Relaxed structures from a DFT study of RhF5 adsorbed on Si-terminated MnP-type RhSi(011) (axes b < a < c)

They can include metastable forms and reference structures, such as a clean host or a free molecule. Learned potentials proposed many of the starting structures, and made any amorphous part.

A slab (F5Rh49Si48), relaxed in rev-vdW-DF2 with the first 48 atoms held:
102
Lattice="13.2151 0 0 -5.5688 11.9845 0 0 0 25" pbc="T T F"
Si 12.645 1.027 6
Si 5.431 1.414 6
Si 7.949 4.023 6
Si 0.735 4.41 6
Si 3.253 7.019 6
Si 9.255 7.406 6
Si -1.443 10.016 6
Si 4.559 10.403 6
Rh 10.353 0.718 6.726
Rh 1.421 2.201 6.726
Rh 5.657 3.714 6.726
Rh 9.94 5.197 6.726
Rh 0.961 6.71 6.726
Rh 5.244 8.194 6.726
Rh -3.735 9.707 6.726
Rh 0.548 11.19 6.726
Rh 3.475 0.243 6.992
Rh 7.711 1.756 6.992
Rh -1.221 3.239 6.992
Rh 3.015 4.752 6.992
Rh 7.298 6.235 6.992
Rh -1.681 7.748 6.992
Rh 2.602 9.231 6.992
Rh 6.838 10.744 6.992
Si 3.701 2.543 7.718
Si 9.702 2.93 7.718
Si -0.995 5.539 7.718
Si 5.006 5.926 7.718
Si 7.524 8.535 7.718
Si 0.31 8.922 7.718
Si 2.828 11.531 7.718
Si -4.386 11.918 7.718
Si 0.161 2.173 8.795
Si 6.162 2.559 8.795
Si 8.68 5.169 8.795
Si 1.466 5.556 8.795
Si 3.984 8.165 8.795
Si -3.23 8.552 8.795
Si -0.712 11.161 8.795
Si 5.289 11.548 8.795
Rh 6.848 0.35 9.521
Rh 11.084 1.863 9.521
Rh 2.152 3.346 9.521
Rh 6.388 4.859 9.521
Rh -2.544 6.343 9.521
Rh 1.692 7.856 9.521
Rh 5.975 9.339 9.521
Rh -3.004 10.852 9.521
Rh 4.221 1.381 9.715
Rh 8.44 2.923 9.727
Rh -0.471 4.387 9.726
Rh 3.744 5.921 9.707
Rh 8.038 7.383 9.727
Rh -0.95 8.905 9.735
Rh 3.352 10.383 9.728
Rh 7.569 11.91 9.734
Si 4.446 3.705 10.43
Si 9.126 0.71 10.476
Si 1.93 1.089 10.489
Si 10.442 4.087 10.479
Si -0.263 6.675 10.528
Si 5.735 7.072 10.515
Si 8.253 9.69 10.486
Si 1.051 10.07 10.478
Si 2.3 6.795 11.611
Si 5.607 0.448 11.655
Si 11.711 0.796 11.665
Si 0.942 3.45 11.674
Si 6.981 3.818 11.701
Si 9.43 6.469 11.665
Si 4.751 9.448 11.666
Si -2.382 9.789 11.673
Rh 3.007 4.578 12.147
Rh 7.707 1.588 12.238
Rh -1.379 3.18 12.24
Rh 2.442 9.174 12.242
Rh 3.296 0.184 12.255
Rh 7.123 6.17 12.26
Rh -1.67 7.578 12.284
Rh 6.837 10.562 12.261
Rh 5 2.619 12.401
Rh 0.719 1.189 12.487
Rh 9.233 4.172 12.502
Rh 4.505 7.151 12.531
Rh 8.84 8.643 12.512
Rh -0.154 10.165 12.509
Rh 4.144 11.639 12.498
Rh 0.357 5.652 12.583
Si 9.939 1.964 13.035
Si -1.98 5.351 13.049
Si 1.844 11.346 13.042
Si 0.556 7.968 13.066
Si 6.53 8.313 13.078
Si -4.151 10.958 13.06
Si 2.735 2.378 13.219
Si 5.216 4.917 13.201
F 3.17 6.817 14.627
F 0.985 5.023 14.733
Rh 2.922 4.9 14.823
F 2.647 2.722 14.873
F 5.108 4.798 14.885
F 2.905 4.952 16.759

A slab (F5Rh49Si48), relaxed in rev-vdW-DF2 with the first 48 atoms held:
102
Lattice="13.2151 0 0 -5.5688 11.9845 0 0 0 25" pbc="T T F"
Si 12.645 1.027 6
Si 5.431 1.414 6
Si 7.949 4.023 6
Si 0.735 4.41 6
Si 3.253 7.019 6
Si 9.255 7.406 6
Si -1.443 10.016 6
Si 4.559 10.403 6
Rh 10.353 0.718 6.726
Rh 1.421 2.201 6.726
Rh 5.657 3.714 6.726
Rh 9.94 5.197 6.726
Rh 0.961 6.71 6.726
Rh 5.244 8.194 6.726
Rh -3.735 9.707 6.726
Rh 0.548 11.19 6.726
Rh 3.475 0.243 6.992
Rh 7.711 1.756 6.992
Rh -1.221 3.239 6.992
Rh 3.015 4.752 6.992
Rh 7.298 6.235 6.992
Rh -1.681 7.748 6.992
Rh 2.602 9.231 6.992
Rh 6.838 10.744 6.992
Si 3.701 2.543 7.718
Si 9.702 2.93 7.718
Si -0.995 5.539 7.718
Si 5.006 5.926 7.718
Si 7.524 8.535 7.718
Si 0.31 8.922 7.718
Si 2.828 11.531 7.718
Si -4.386 11.918 7.718
Si 0.161 2.173 8.795
Si 6.162 2.559 8.795
Si 8.68 5.169 8.795
Si 1.466 5.556 8.795
Si 3.984 8.165 8.795
Si -3.23 8.552 8.795
Si -0.712 11.161 8.795
Si 5.289 11.548 8.795
Rh 6.848 0.35 9.521
Rh 11.084 1.863 9.521
Rh 2.152 3.346 9.521
Rh 6.388 4.859 9.521
Rh -2.544 6.343 9.521
Rh 1.692 7.856 9.521
Rh 5.975 9.339 9.521
Rh -3.004 10.852 9.521
Rh 4.225 1.398 9.736
Rh 8.438 2.92 9.725
Rh -0.471 4.389 9.733
Rh 3.735 5.909 9.717
Rh 8.046 7.381 9.725
Rh -0.953 8.913 9.729
Rh 3.355 10.381 9.732
Rh 7.567 11.91 9.718
Si 9.131 0.706 10.472
Si 1.924 1.085 10.489
Si 4.436 3.712 10.491
Si 10.447 4.075 10.485
Si -0.267 6.699 10.476
Si 5.745 7.081 10.462
Si 8.247 9.696 10.465
Si 1.058 10.069 10.479
Si 9.415 6.436 11.644
Si 5.609 0.46 11.664
Si 11.716 0.798 11.663
Si 0.932 3.464 11.671
Si 6.974 3.803 11.654
Si 2.325 6.772 11.66
Si 4.77 9.418 11.702
Si -2.382 9.789 11.666
Rh 7.715 1.578 12.23
Rh 3.038 4.552 12.229
Rh 7.102 6.149 12.21
Rh -1.687 7.569 12.238
Rh 2.442 9.155 12.249
Rh 6.848 10.569 12.217
Rh 3.305 0.165 12.26
Rh -1.381 3.173 12.266
Rh 4.552 7.15 12.433
Rh 0.723 1.18 12.514
Rh 5.022 2.64 12.487
Rh 9.225 4.159 12.489
Rh 0.318 5.643 12.498
Rh 8.834 8.614 12.452
Rh -0.153 10.155 12.501
Rh 4.149 11.62 12.485
Si 9.937 1.945 13.037
Si 0.547 7.942 13.034
Si 1.847 11.337 13.036
Si 2.727 2.353 13.074
Si -2 5.348 13.052
Si -4.174 10.922 13.054
Si 6.55 8.337 13.204
Si 5.313 4.865 13.432
F 6.561 4.241 14.684
F 4.63 5.616 14.844
Rh 6.748 6.258 14.949
F 8.651 6.523 14.944
F 6.545 8.389 14.911
F 6.642 6.218 16.88
